Relaxed surfaces of Mg3Pt5B (P-62m)

Miller indices refer to the conventional cell with roughly a = 7.2 Å, c = 2.9 Å. A slab's termination, or an adsorbate's site, needn't be the most stable one. Unless it was free, the lattice is the bulk crystal's, which may come from another functional.

A (11-20) slab (2 B, 6 Mg and 10 Pt atoms), relaxed in RPBE with the first 9 atoms held:
18
Lattice="2.946 0 0 0 12.718 0 0 0 20.4929" pbc="T T F"
B 0 0 8.828
Pt 1.473 4.239 8.828
Pt 1.473 8.479 8.828
Pt 1.473 1.444 9.661
Pt 1.473 11.274 9.661
Pt 1.473 6.359 10.831
Mg 0 3.84 11.045
Mg 0 8.878 11.045
Mg 0 0 11.737
Pt 1.473 0 7.17
Mg 0 2.403 7.431
Mg 0 10.315 7.431
Mg 0 6.359 8.29
Pt 1.473 2.186 12.527
Pt 1.473 10.532 12.527
B 0 6.359 12.656
Pt 1.473 4.884 13.223
Pt 1.473 7.834 13.223

A (11-20) slab (2 B, 6 Mg and 10 Pt atoms), relaxed in RPBE with the first 9 atoms held:
18
Lattice="2.946 0 0 0 12.718 0 0 0 20.4929" pbc="T T F"
Pt 1.473 0 5.92
Mg 0 2.403 6.181
Mg 0 10.315 6.181
Mg 0 6.359 7.04
B 0 0 7.578
Pt 1.473 4.239 7.578
Pt 1.473 8.479 7.578
Pt 1.473 1.444 8.411
Pt 1.473 11.274 8.411
Pt 1.473 6.359 9.509
Mg 0 3.753 9.789
Mg 0 8.965 9.789
Mg 0 0 10.521
Pt 1.473 2.168 11.337
B 0 6.359 11.32
Pt 1.473 10.55 11.337
Pt 1.473 4.889 11.91
Pt 1.473 7.829 11.91

A (11-20) slab (2 B, 6 Mg and 10 Pt atoms), relaxed in RPBE with the first 9 atoms held:
18
Lattice="2.946 0 0 0 12.718 0 0 0 20.4929" pbc="T T F"
Pt 1.473 4.884 6.02
Pt 1.473 7.834 6.02
B 0 6.359 6.587
Pt 1.473 2.186 6.716
Pt 1.473 10.532 6.716
Mg 0 0 7.506
Mg 0 3.84 8.198
Mg 0 8.878 8.198
Pt 1.473 6.359 8.411
Pt 1.473 1.449 9.433
Pt 1.473 11.269 9.433
B 0 0 10.318
Pt 1.473 4.167 10.502
Pt 1.473 8.551 10.502
Mg 0 6.359 10.901
Mg 0 2.34 11.81
Mg 0 10.378 11.81
Pt 1.473 0 11.947

A (11-20) slab with H added as an adsorbate (4 B, 1 H, 12 Mg and 20 Pt atoms), relaxed in RPBE with the first 18 atoms held:
37
Lattice="5.8919 0 0 0 12.718 0 0 0 20.4929" pbc="T T F"
Pt 1.473 4.884 6.02
Pt 4.419 4.884 6.02
Pt 1.473 7.834 6.02
Pt 4.419 7.834 6.02
B 0 6.359 6.587
B 2.946 6.359 6.587
Pt 1.473 2.186 6.716
Pt 4.419 2.186 6.716
Pt 1.473 10.532 6.716
Pt 4.419 10.532 6.716
Mg 0 0 7.506
Mg 2.946 0 7.506
Mg 0 3.84 8.198
Mg 2.946 3.84 8.198
Mg 0 8.878 8.198
Mg 2.946 8.878 8.198
Pt 1.473 6.359 8.411
Pt 4.419 6.359 8.411
Pt 4.419 1.465 9.41
Pt 4.419 11.258 9.411
Pt 1.473 1.42 9.474
Pt 1.473 11.292 9.466
B 2.998 0.001 10.279
B 5.84 0.001 10.279
Pt 1.473 4.174 10.496
Pt 4.419 4.179 10.497
Pt 1.473 8.544 10.497
Pt 4.419 8.539 10.497
Mg 2.947 6.359 10.928
Mg 5.891 6.359 10.928
Mg 2.952 2.348 11.783
Mg 5.886 2.348 11.783
Mg 2.952 10.375 11.776
Mg 5.886 10.375 11.776
Pt 4.419 0.003 11.92
Pt 1.473 0.003 11.964
H 1.473 12.671 13.562

A (11-20) slab with H added as an adsorbate (4 B, 1 H, 12 Mg and 20 Pt atoms), relaxed in RPBE with the first 18 atoms held:
37
Lattice="5.8919 0 0 0 12.718 0 0 0 20.4929" pbc="T T F"
Pt 1.473 0 5.92
Pt 4.419 0 5.92
Mg 0 2.403 6.181
Mg 2.946 2.403 6.181
Mg 0 10.315 6.181
Mg 2.946 10.315 6.181
Mg 0 6.359 7.04
Mg 2.946 6.359 7.04
B 0 0 7.578
B 2.946 0 7.578
Pt 1.473 4.239 7.578
Pt 4.419 4.239 7.578
Pt 1.473 8.479 7.578
Pt 4.419 8.479 7.578
Pt 1.473 1.444 8.411
Pt 4.419 1.444 8.411
Pt 1.473 11.274 8.411
Pt 4.419 11.274 8.411
Pt 1.473 6.341 9.521
Pt 4.419 6.352 9.533
Mg 0.001 3.741 9.793
Mg 2.945 3.741 9.793
Mg 0.002 8.906 9.782
Mg 2.944 8.906 9.782
Mg 2.951 0.015 10.519
Mg 5.887 0.015 10.519
Pt 1.473 2.153 11.347
B 0.028 6.339 11.342
B 2.918 6.339 11.342
Pt 1.473 10.55 11.267
Pt 4.419 10.532 11.268
Pt 4.419 2.185 11.364
Pt 1.473 4.856 11.933
Pt 4.419 4.896 11.929
Pt 1.473 7.822 11.931
Pt 4.419 7.807 11.953
H 4.419 9.46 12.663

A (11-20) slab with H added as an adsorbate (4 B, 1 H, 12 Mg and 20 Pt atoms), relaxed in RPBE with the first 18 atoms held:
37
Lattice="5.8919 0 0 0 12.718 0 0 0 20.4929" pbc="T T F"
Pt 1.473 4.884 6.02
Pt 4.419 4.884 6.02
Pt 1.473 7.834 6.02
Pt 4.419 7.834 6.02
B 0 6.359 6.587
B 2.946 6.359 6.587
Pt 1.473 2.186 6.716
Pt 4.419 2.186 6.716
Pt 1.473 10.532 6.716
Pt 4.419 10.532 6.716
Mg 0 0 7.506
Mg 2.946 0 7.506
Mg 0 3.84 8.198
Mg 2.946 3.84 8.198
Mg 0 8.878 8.198
Mg 2.946 8.878 8.198
Pt 1.473 6.359 8.411
Pt 4.419 6.359 8.411
Pt 1.473 1.441 9.443
Pt 4.419 1.441 9.443
Pt 1.473 11.276 9.443
Pt 4.419 11.276 9.443
B 0 -0.001 10.236
B 2.946 -0.001 10.345
Pt 1.486 4.179 10.5
Pt 4.406 4.179 10.5
Pt 1.487 8.538 10.499
Pt 4.405 8.538 10.499
Mg 0 6.359 10.923
Mg 2.946 6.359 10.95
Mg 2.946 2.319 11.793
Mg 0 2.379 11.757
Mg 0 10.337 11.757
Mg 2.946 10.397 11.794
Pt 1.419 12.717 11.961
Pt 4.473 12.717 11.961
H 0 0.009 13.133
